Relaxed surfaces of Ta3AsSe2 (P-62m)

Miller indices refer to the conventional cell with roughly a = 5.9 Å, c = 3.4 Å. A slab's termination, or an adsorbate's site, needn't be the most stable one. Unless it was free, the lattice is the bulk crystal's, which may come from another functional.

A (10-10) slab (6 As, 12 Se and 18 Ta atoms), relaxed in PBEsol with the first 16 atoms held:
36
Lattice="3.4509 0 0 0 11.7139 0 0 0 30.1293" pbc="T T F"
Ta 0 0.969 12.535
Se 1.725 2.928 12.522
Ta 0 6.826 12.535
Se 1.725 8.785 12.522
As 1.725 0 14.213
Ta 0 3.919 14.213
As 1.725 5.857 14.213
Ta 0 9.776 14.213
Ta 0 0.969 15.891
Se 1.725 2.928 15.904
Ta 0 6.826 15.891
Se 1.725 8.785 15.904
Se 1.725 0 17.595
Ta 0 3.897 17.607
Se 1.725 5.857 17.595
Ta 0 9.754 17.607
As 1.725 7.948 7.424
Se 1.725 0.096 7.548
Ta 0 9.809 8.131
As 1.725 3.1 8.999
Ta 0 1.113 9.307
Ta 0 7.484 9.327
Se 1.725 5.928 10.733
Ta 0 3.867 10.831
Ta 0 9.752 10.823
Se 1.725 11.689 10.864
Ta 0 0.995 19.265
As 1.725 2.925 19.278
Ta 0 6.88 19.259
As 1.725 8.893 19.398
Ta 0 10.425 20.717
Ta 0 4.063 20.806
Se 1.725 6.092 21.128
Ta 0 1.116 21.902
Se 1.725 3.07 22.573
Se 1.725 10.972 22.668

A (10-10) slab (3 As, 6 Se and 9 Ta atoms), relaxed in PBEsol:
18
Lattice="3.4509 0 0 0 5.8569 0 0 0 28.426" pbc="T T F"
Se 1.725 0.248 7.124
Ta 0 4.272 7.877
Ta 0 0.896 9.123
As 1.725 2.838 9.056
Ta 0 3.789 10.777
Se 1.725 5.779 10.839
Ta 0 0.889 12.529
Se 1.725 2.851 12.507
Ta 0 3.825 14.213
As 1.725 5.76 14.213
Ta 0 0.889 15.897
Se 1.725 2.851 15.919
Ta 0 3.789 17.649
Se 1.725 5.779 17.587
Ta 0 0.896 19.303
As 1.725 2.838 19.37
Ta 0 4.272 20.549
Se 1.725 0.248 21.302
